Relaxed surfaces of Zn8Be4Si7Sn5N24 (P1)

Miller indices refer to the conventional cell with roughly a = 6.3 Å, b = 7.4 Å, c = 11.5 Å, alpha = 105.7°, beta = 90.1°, gamma = 89.9°. A slab's termination, or an adsorbate's site, needn't be the most stable one. Unless it was free, the lattice is the bulk crystal's, which may come from another functional.

A (011) slab (8 Be, 48 N, 14 Si, 10 Sn and 16 Zn atoms), relaxed in r2SCAN with the first 48 atoms held:
96
Lattice="6.2974 0 0 0.0368 15.2754 0 0 0 23.4398" pbc="T T F"
N 6.209 0.534 9.777
N 0.179 5.565 9.828
N 6.161 10.661 9.782
Zn 0.074 2.572 9.862
Si 3.118 2.574 9.93
Zn 0.061 7.611 9.908
Zn 6.3 12.72 9.905
Si 3.083 7.617 9.981
Si 3.221 12.716 10.003
N 3.226 0.819 10.094
N 3.001 5.875 10.119
N 3.359 10.965 10.082
N 4.558 8.328 10.643
N 4.592 3.132 10.652
Be 4.747 10.126 10.716
N 4.598 13.482 10.75
Be 4.71 0.003 10.759
N 1.765 3.348 10.759
Si 1.58 5.128 10.835
Zn 4.745 5.108 10.766
Sn 1.592 10.229 10.846
N 1.733 8.181 10.927
N 1.771 13.138 10.915
Sn 1.591 15.195 10.855
N 4.891 0.436 12.531
N 1.383 5.73 12.513
Sn 4.704 2.5 12.586
Zn 1.581 2.577 12.64
Be 1.583 7.625 12.611
Sn 4.733 7.718 12.591
N 4.928 10.607 12.635
Sn 4.734 12.678 12.627
N 4.851 5.676 12.684
N 1.455 10.939 12.739
Be 1.597 12.689 12.707
N 1.426 0.581 12.778
N 0.203 8.416 13.351
N 0.167 13.461 13.395
N 6.298 3.387 13.463
Zn 3.116 5.143 13.543
Si 6.289 5.119 13.458
Si 0.11 10.158 13.512
Si 6.319 15.201 13.489
N 3 8.116 13.619
Zn 3.128 10.168 13.604
Zn 3.214 15.217 13.578
N 3.133 3.108 13.75
N 3.015 13.183 13.673
N 4.834 0.604 7.285
Sn 4.769 2.587 7.295
N 1.431 5.952 7.318
N 4.849 10.65 7.295
N 1.449 10.756 7.31
Sn 4.767 12.643 7.297
N 1.42 0.851 7.401
Sn 4.726 7.514 7.371
N 4.857 5.536 7.458
Zn 1.595 12.596 7.481
Be 1.562 2.405 7.637
Be 1.53 7.49 7.638
N 0.221 3.384 7.94
Si 0.043 0.135 8.033
N 0.138 8.403 7.987
Si 0.065 10.172 8.043
N 0.059 13.643 7.997
Zn 3.074 0.097 8.068
Zn 2.994 5.118 8.106
Si 0.172 5.15 8.069
Zn 3.098 10.153 8.087
N 3.013 3.092 8.235
N 2.986 8.132 8.284
N 3.172 13.345 8.347
N 6.122 0.535 15.157
N 6.217 5.647 15.165
N 0.178 10.713 15.218
Zn 6.142 2.584 15.39
Zn 0.018 7.67 15.38
Si 3.199 7.709 15.378
Si 3.147 12.828 15.431
Zn 6.279 12.781 15.439
N 3.373 0.839 15.488
Si 3.288 2.617 15.452
N 3.225 5.923 15.492
N 3.034 11.041 15.596
Be 4.682 5.01 15.774
Si 1.654 10.084 15.816
Be 4.724 15.088 15.767
N 1.757 8.453 16.05
Zn 4.726 10.095 16.012
N 4.576 13.518 15.983
Sn 1.592 0.096 16.133
N 4.572 3.465 16.121
Sn 1.581 4.925 16.148
N 4.621 8.241 16.069
N 1.697 2.929 16.175
N 1.694 13.398 16.189

A (100) slab (8 Be, 48 N, 14 Si, 10 Sn and 16 Zn atoms), relaxed in r2SCAN with the first 43 atoms held:
96
Lattice="7.3967 0 0 -3.1021 11.0957 0 0 0 25.6431" pbc="T T F"
Si 6.333 2.417 10.414
Zn 3.327 3.035 10.407
N 2.078 4.655 10.429
Si -0.662 9.885 10.367
Zn 3.722 10.522 10.407
N 5.246 3.805 10.526
Si 2.858 6.196 10.492
Zn -0.223 6.837 10.481
N 1.712 7.522 10.635
N 0.309 9.821 11.841
N -0.153 2.505 11.887
N 3.929 6.151 11.868
Sn 4.407 0.507 12.017
Zn 1.287 1.148 12.035
Sn 0.817 4.294 12.001
Be 5.171 4.852 12.012
Sn 4.74 8.024 12.007
Be 1.598 8.564 12.025
N 3.071 2.054 12.141
N -0.641 5.755 12.193
N 3.323 9.534 12.206
N 1.29 7.532 13.437
N 4.824 3.789 13.51
Si 3.253 2.987 13.58
N 2.066 4.249 13.594
Zn 2.794 6.121 13.572
Si -0.294 6.782 13.585
Zn -0.715 9.833 13.643
Zn 6.287 2.366 13.667
N -1.558 7.98 13.735
Si 3.654 10.46 13.687
N 0.923 0.168 13.766
N 5.441 0.518 13.784
N 2.988 1.891 14.97
N -0.358 5.813 15.025
N 3.63 9.359 15.03
Be 4.362 0.582 15.165
Si 1.356 1.175 15.167
Zn 0.914 4.268 15.176
Sn 5.188 4.972 15.155
Be 4.81 8.065 15.167
Sn 1.768 8.573 15.167
N 0.419 10.117 15.313
N 2.071 4.191 7.16
N 1.299 7.493 7.205
N 4.858 3.63 7.324
N 5.397 0.459 7.445
Zn 2.539 6.021 7.364
N -1.59 8 7.424
N 0.928 0.248 7.473
Zn 6.137 2.235 7.515
Zn -0.969 9.816 7.479
Si 3.266 3.152 7.552
Si -0.274 7.048 7.575
Si 3.675 10.719 7.678
N 2.98 1.849 8.654
Zn 0.916 4.241 8.74
N -0.379 5.757 8.677
N 3.65 9.344 8.678
Be 4.316 0.537 8.756
Sn 5.164 4.975 8.828
Be 4.784 8.025 8.781
Sn 1.776 8.617 8.846
Si 1.344 1.2 8.865
N 3.792 6.497 9.014
N 0.387 10.115 8.997
N 0.08 2.43 9.069
N 1.343 0.152 10.292
N 5.431 0.92 10.279
N -1.555 8.373 10.284
N 3.783 6.481 15.33
N 0.075 2.419 15.355
N 1.354 0.141 16.596
N 5.453 0.931 16.601
N -1.543 8.384 16.609
Si -0.636 9.885 16.683
Zn 3.741 10.546 16.708
Si 6.371 2.405 16.752
N 5.27 3.805 16.844
N 2.08 4.605 16.847
Si 2.862 6.166 16.821
Zn -0.223 6.859 16.846
Zn 3.371 3.013 16.894
N 1.707 7.485 16.936
Be 5.28 5.112 18.013
Be 1.724 8.796 18.003
N 4.006 6.149 18.109
N 0.403 9.776 18.073
Zn 1.44 1.342 18.206
N -0.107 2.466 18.226
Sn 4.583 8.08 18.231
Sn 4.376 0.502 18.324
Sn 0.62 4.355 18.296
N 3.177 9.522 18.362
N -0.708 5.805 18.46
N 3.157 2.045 18.649

A (211) slab (16 Be, 96 N, 28 Si, 20 Sn and 32 Zn atoms), relaxed in r2SCAN with the first 96 atoms held:
192
Lattice="13.4688 0 0 5.8103 14.1273 0 0 0 23.8209" pbc="T T F"
N 5.033 1.466 9.856
N 6.921 6.263 9.934
N 8.882 10.782 9.9
N 1.848 2.543 10.018
N 3.733 7.246 10.047
Sn 11.383 0.792 10.106
Si 8.547 1.96 10.084
Be 5.745 3.118 10.052
Zn 2.698 4.413 10.116
N 9.889 5.151 10.078
Si 13.386 5.599 10.107
Si 10.546 6.754 10.064
Be 7.664 7.9 10.063
Sn 15.317 10.321 10.112
Zn 9.612 12.619 10.086
Zn 6.646 13.872 10.086
N 8.031 0.292 10.165
N 12.858 3.893 10.231
Zn 4.674 9.06 10.167
N 11.98 9.729 10.185
Si 12.469 11.412 10.182
N 5.717 12.054 10.209
N 14.542 8.425 10.279
N 16.449 13.001 10.295
N 7.356 3.038 10.798
N 12.183 6.744 10.785
N 9.352 7.783 10.858
Zn 6.192 0.219 11.039
Sn 3.329 1.508 10.993
N 10.039 2.059 10.966
Si 13.86 2.647 10.981
Zn 10.979 3.831 11.026
Zn 8.103 4.957 10.976
N 14.906 5.785 10.97
Sn 5.182 6.109 11.002
Si 15.715 7.337 10.967
Be 12.917 8.492 11.003
Zn 10.133 9.667 11.037
Sn 7.151 10.811 10.977
N 14.012 11.624 10.95
N 6.5 8.848 11.115
Si 17.696 12.036 11.085
N 11.345 12.405 11.105
Be 14.768 13.207 11.053
N 8.347 13.754 11.146
N 13.114 1.056 11.161
N 4.482 4.159 11.178
N 17.034 10.415 11.249
N 14.187 3.12 12.617
N 16.148 7.931 12.572
N 18.036 12.728 12.65
N 12.963 9.008 12.734
Be 12.969 0.238 12.779
Sn 7.153 2.658 12.828
Zn 14.917 4.956 12.802
Zn 11.951 6.21 12.802
Sn 9.029 7.257 12.822
Si 6.194 8.425 12.8
Be 16.861 9.583 12.768
Zn 13.814 10.877 12.832
N 7.536 11.616 12.794
Si 11.032 12.064 12.823
Si 8.192 13.219 12.78
N 14.849 13.711 12.763
Zn 9.979 1.397 12.883
N 3.817 2.067 12.901
Si 4.305 3.749 12.899
N 11.022 4.391 12.925
N 5.677 6.756 12.882
N 10.505 10.358 12.948
N 6.378 0.763 12.995
N 8.285 5.339 13.012
N 5.002 9.503 13.515
N 9.83 13.209 13.501
N 1.188 0.121 13.575
Be 4.753 0.83 13.719
Sn 12.456 3.148 13.693
N 5.848 3.962 13.666
Sn 14.445 7.973 13.709
N 7.686 8.524 13.683
Si 11.507 9.111 13.697
Zn 8.625 10.296 13.742
Zn 5.75 11.422 13.692
N 12.552 12.25 13.686
Sn 16.298 12.574 13.719
Si 13.362 13.802 13.683
N 11.805 1.185 13.831
Zn 1.97 2.004 13.753
Si 9.533 4.373 13.802
N 3.181 4.742 13.821
Be 6.604 5.544 13.769
Zn 3.838 6.684 13.755
N 13.652 6.091 13.863
N 10.76 7.521 13.877
N 15.597 10.623 13.894
N 8.87 2.752 13.965
N 11.168 4.324 6.933
N 18.141 12.795 7.065
N 13.267 9.231 7.243
N 15.146 14.016 7.169
N 6.145 0.806 7.374
N 14.362 3.254 7.392
N 8.052 5.559 7.407
N 16.224 7.899 7.446
N 10.047 10.289 7.374
Sn 4.199 3.824 7.469
Zn 11.907 5.954 7.5
Sn 5.997 8.325 7.506
Zn 16.286 12.566 7.536
Si 12.84 0.119 7.562
N 3.462 2.001 7.605
Si 16.591 9.457 7.64
N 7.563 11.621 7.629
Zn 10.893 11.994 7.616
Be 9.986 1.229 7.653
Zn 7.074 2.459 7.67
Zn 12.453 3.151 7.731
N 5.309 6.474 7.651
Zn 8.928 7.252 7.675
Be 13.82 10.624 7.689
Si 14.746 4.767 7.815
Si 8.02 13.197 7.768
N 1.07 0.344 7.993
N 15.527 10.739 8.008
N 11.72 1.309 8.07
Be 1.809 2.084 8.127
Sn 9.574 4.362 8.125
Zn 14.351 7.868 8.063
N 4.746 9.781 8.105
Si 4.674 0.923 8.205
N 2.893 5.182 8.17
Sn 11.542 9.161 8.187
Si 8.595 10.355 8.233
Zn 5.626 11.545 8.169
N 9.642 13.489 8.173
Sn 13.474 13.776 8.188
Si 6.64 5.551 8.336
Be 3.63 6.754 8.254
N 8.91 2.399 8.402
N 13.695 5.967 8.39
N 10.724 7.282 8.398
N 7.788 8.756 8.36
N 12.714 11.845 8.446
N 5.961 3.929 8.498
N 8.011 0.286 15.286
N 4.841 1.419 15.428
N 9.84 5.03 15.423
N 11.806 9.648 15.372
Be 8.767 1.885 15.526
Si 11.483 0.836 15.597
Zn 5.647 3.224 15.578
N 12.853 3.965 15.562
Si 2.814 4.458 15.562
Si 13.452 5.613 15.557
N 6.691 6.004 15.603
Sn 4.748 9.131 15.601
N 16.873 13.241 15.609
Sn 6.633 13.831 15.605
N 2.298 2.766 15.733
Be 10.7 6.609 15.713
Zn 7.664 7.774 15.699
N 14.965 8.533 15.671
Si 15.426 10.281 15.66
Zn 12.582 11.475 15.699
Zn 9.689 12.716 15.722
N 4.023 7.221 15.794
N 8.76 10.904 15.836
N 5.987 11.876 15.783
Si 3.277 1.412 16.014
N 15.147 5.632 16.091
Si 5.079 5.942 16.087
Be 15.807 7.131 16.085
Be 17.746 11.923 16.126
N 10.279 1.845 16.21
Zn 11.022 3.59 16.226
Si 7.129 10.688 16.188
N 12.278 6.578 16.3
Zn 13.033 8.309 16.259
N 17.009 10.516 16.309
Zn 14.976 13.063 16.276
Zn 13.895 2.581 16.383
N 7.396 2.742 16.409
N 4.341 4.514 16.388
Sn 10.068 9.365 16.399
N 14.341 11.297 16.424
N 8.441 14.101 16.45
Sn 6.33 0.354 16.474
N 12.981 0.929 16.459
Sn 8.104 4.647 16.468
N 9.433 7.5 16.497
N 6.551 9.191 16.524
N 11.364 12.66 16.67

A (-211) slab (16 Be, 96 N, 28 Si, 20 Sn and 32 Zn atoms), relaxed in r2SCAN with the first 96 atoms held:
192
Lattice="13.4544 0 0 5.782 14.1389 0 0 0 23.8115" pbc="T T F"
N 8.297 1.451 9.882
N 13.048 4.796 9.857
N 10.13 6.015 9.905
Si 12.314 3.213 9.994
Be 9.506 4.379 10.04
N 7.13 7.545 10.026
N 11.893 10.922 9.968
Sn 1.676 1.948 10.098
N 5.212 2.768 10.092
Zn 6.512 5.574 10.08
Sn 3.639 6.783 10.086
Si 14.204 7.889 10.06
Be 11.345 9.098 10.087
N 15.052 9.439 10.074
Zn 8.481 10.288 10.14
Sn 5.604 11.487 10.07
Si 16.242 12.601 10.091
Zn 13.284 13.759 10.081
N 11.253 0.031 10.174
Zn 4.581 0.824 10.185
N 2.581 3.785 10.157
N 6.488 13.362 10.238
N 4.467 8.674 10.28
N 9.249 12.184 10.287
N 10.752 3.332 10.774
N 12.626 8.04 10.799
N 13.262 2.054 10.93
Zn 11.894 6.122 10.913
Zn 13.748 10.793 10.944
N 17.191 11.382 10.9
N 14.694 12.605 10.858
Zn 9.997 1.442 10.99
Sn 7.073 2.666 10.966
Si 4.082 3.768 11.008
Zn 14.669 4.957 11.036
N 4.747 5.367 11.017
N 15.257 6.852 10.966
Sn 8.951 7.263 10.981
Si 6.075 8.565 10.997
Be 16.586 9.688 11.019
Si 10.873 11.989 10.987
Be 12.725 0.33 11.053
N 7.985 4.515 11.095
N 9.859 9.105 11.066
Si 8.049 13.205 11.073
N 2.843 0.712 11.238
N 6.729 10.177 11.173
N 11.574 13.624 11.189
N 5.931 7.911 12.599
N 10.682 11.256 12.574
N 7.764 12.475 12.622
N 3.745 3.243 12.685
Si 9.948 9.673 12.711
N 18.219 14.005 12.743
Si 6.056 0.211 12.777
Be 3.197 1.419 12.804
N 6.904 1.76 12.79
Sn 10.911 3.808 12.787
Si 8.094 4.923 12.808
Zn 5.136 6.08 12.798
Sn 12.764 8.408 12.814
N 16.3 9.228 12.809
Be 7.14 10.839 12.757
Zn 17.6 12.034 12.797
Sn 14.728 13.243 12.803
Zn 13.787 2.609 12.857
N 8.886 6.491 12.891
Zn 15.669 7.284 12.902
N 13.669 10.245 12.874
N 9.773 0.995 12.997
N 14.556 4.505 13.003
N 11.794 5.683 12.955
N 4.477 0.361 13.516
N 8.386 9.792 13.491
N 9.043 3.703 13.617
N 6.546 4.926 13.575
N 10.896 8.514 13.647
Zn 9.528 12.582 13.63
Si 11.382 0.886 13.713
Be 8.438 2.01 13.736
Zn 5.6 3.114 13.661
Si 2.725 4.31 13.704
Zn 7.631 7.902 13.706
Sn 4.707 9.126 13.683
Si 15.17 10.228 13.725
N 15.836 11.827 13.734
N 12.891 13.312 13.683
Sn 6.585 13.723 13.698
N 1.711 1.426 13.783
Si 13.355 5.526 13.789
Be 10.359 6.79 13.769
N 5.619 10.975 13.812
Zn 12.303 11.417 13.753
N 12.035 2.498 13.89
N 3.426 5.945 13.906
N 13.932 7.172 13.955
N 16.387 9.083 6.923
N 7.758 12.382 7.128
N 18.235 13.588 7.12
Sn 6.043 0.437 7.434
N 9.509 1.024 7.389
N 4.053 3.094 7.353
N 14.263 4.422 7.4
Zn 15.669 7.405 7.385
N 6.015 7.668 7.398
N 10.728 11.417 7.419
Sn 8.04 5.148 7.465
Sn 9.831 9.661 7.451
N 13.357 10.337 7.515
Zn 6.602 13.889 7.517
Si 3.235 1.729 7.624
N 6.86 2.231 7.61
N 11.66 5.764 7.562
N 8.88 6.951 7.592
Si 7.009 11.021 7.575
Be 17.718 12.198 7.623
Zn 14.761 13.328 7.623
Be 13.85 2.921 7.661
Zn 11.001 3.955 7.652
Si 5.215 6.283 7.658
Zn 12.813 8.528 7.713
Zn 4.682 9.07 7.708
N 1.56 1.614 7.958
Zn 2.661 4.384 7.968
N 5.377 10.942 8.022
N 4.142 0.36 8.117
Be 5.522 3.259 8.101
N 6.131 4.898 8.084
N 3.599 6.149 8.08
N 7.92 9.655 8.129
Sn 15.3 10.229 8.137
Sn 11.408 0.755 8.153
Si 8.485 2.061 8.245
Si 13.277 5.504 8.235
Be 7.409 7.967 8.243
Zn 9.334 12.608 8.213
N 12.879 13.027 8.18
N 12.277 2.626 8.331
Si 10.473 6.716 8.333
Si 12.241 11.368 8.252
N 9.145 3.705 8.378
N 16.14 12.126 8.378
N 13.98 7.142 8.458
N 10.996 8.38 8.507
N 2.519 3.548 15.301
N 13.107 4.78 15.342
N 11.203 0.25 15.372
N 14.788 9.659 15.404
Si 1.725 1.959 15.479
Be 12.585 3.153 15.524
Zn 9.444 4.401 15.532
N 10.037 6.29 15.479
N 4.548 8.198 15.525
Sn 4.569 0.764 15.579
N 8.266 1.549 15.558
Sn 6.508 5.532 15.619
Si 3.639 6.666 15.585
Sn 8.449 10.256 15.563
Si 5.64 11.325 15.597
N 5.549 2.556 15.723
N 7.356 7.398 15.741
Be 14.309 7.747 15.658
Zn 16.278 12.509 15.704
N 6.529 12.895 15.65
Zn 13.393 13.782 15.74
Zn 11.434 8.95 15.761
N 12.1 10.869 15.826
N 9.369 12.101 15.751
Si 7.175 2.719 16.087
Zn 14.901 5.079 16.147
Si 9.014 7.48 16.074
Be 6.109 8.544 16.078
Si 13.844 10.942 16.073
Be 8.082 13.306 16.111
Zn 13.048 0.304 16.237
N 13.664 2.092 16.189
Zn 16.712 9.651 16.242
N 6.606 10.057 16.249
Si 11.023 12.138 16.19
N 2.701 0.731 16.261
Sn 10.228 1.751 16.343
Zn 4.152 3.855 16.276
N 15.57 6.857 16.273
N 11.049 3.572 16.415
N 12.765 7.742 16.386
N 17.608 11.315 16.351
N 7.738 4.192 16.536
N 4.715 5.635 16.475
Sn 11.895 5.966 16.487
N 9.627 8.925 16.541
N 14.479 12.374 16.482
N 11.581 13.631 16.553
